Relaxed crystal structures

PbMgO3 (R3c), relaxed in HSE06:
{"group": "R3c", "cell": {"a": 5.375, "c": 14.333}, "sites": [["Pb", "6a", 0, 0, 0], ["Mg", "6a", 0, 0, 0.2121], ["O", "18b", 0.0429, 0.361, 0.2769]]}

BaThO3 (I4/mcm), relaxed in HSE06:
{"group": "I4/mcm", "cell": {"a": 6.32, "c": 9.148}, "sites": [["Ba", "4b", 0, 0.5, 0.25], ["Th", "4c", 0, 0, 0], ["O", "4a", 0, 0, 0.25], ["O", "8h", 0.1811, 0.6811, 0]]}

BaThO3 (I4/mcm), relaxed in r2SCAN:
{"group": "I4/mcm", "cell": {"a": 6.329, "c": 9.179}, "sites": [["Ba", "4b", 0, 0.5, 0.25], ["Th", "4c", 0, 0, 0], ["O", "4a", 0, 0, 0.25], ["O", "8h", 0.18, 0.68, 0]]}

CaTiO3 (P4/mbm), relaxed in HSE06:
{"group": "P4/mbm", "cell": {"a": 5.357, "c": 3.879}, "sites": [["Ca", "2c", 0, 0.5, 0.5], ["Ti", "2a", 0, 0, 0], ["O", "2b", 0, 0, 0.5], ["O", "4g", 0.1951, 0.6951, 0]]}

BaCO3 (P-421m), relaxed in HSE06:
{"group": "P-42_1m", "cell": {"a": 5.51, "c": 4.543}, "sites": [["Ba", "2a", 0, 0, 0], ["C", "2c", 0, 0.5, 0.5324], ["O", "2c", 0, 0.5, 0.8176], ["O", "4e", 0.1439, 0.6439, 0.3986]]}

BaCO3 (I41), relaxed in HSE06:
{"group": "I4_1", "cell": {"a": 4.087, "c": 18.247}, "sites": [["Ba", "4a", 0, 0, 0], ["C", "4a", 0, 0, 0.4074], ["O", "4a", 0, 0, 0.4795], ["O", "8b", 0.1835, 0.2027, 0.3747]]}

BaCO3 (P4bm), relaxed in HSE06:
{"group": "P4bm", "cell": {"a": 5.517, "c": 4.548}, "sites": [["Ba", "2a", 0, 0, 0], ["C", "2b", 0, 0.5, 0.5223], ["O", "2b", 0, 0.5, 0.808], ["O", "4c", 0.144, 0.644, 0.3905]]}

CaSnO3 (I4/mcm), relaxed in HSE06:
{"group": "I4/mcm", "cell": {"a": 5.556, "c": 8.094}, "sites": [["Ca", "4b", 0, 0.5, 0.25], ["Sn", "4c", 0, 0, 0], ["O", "4a", 0, 0, 0.25], ["O", "8h", 0.1784, 0.6784, 0]]}
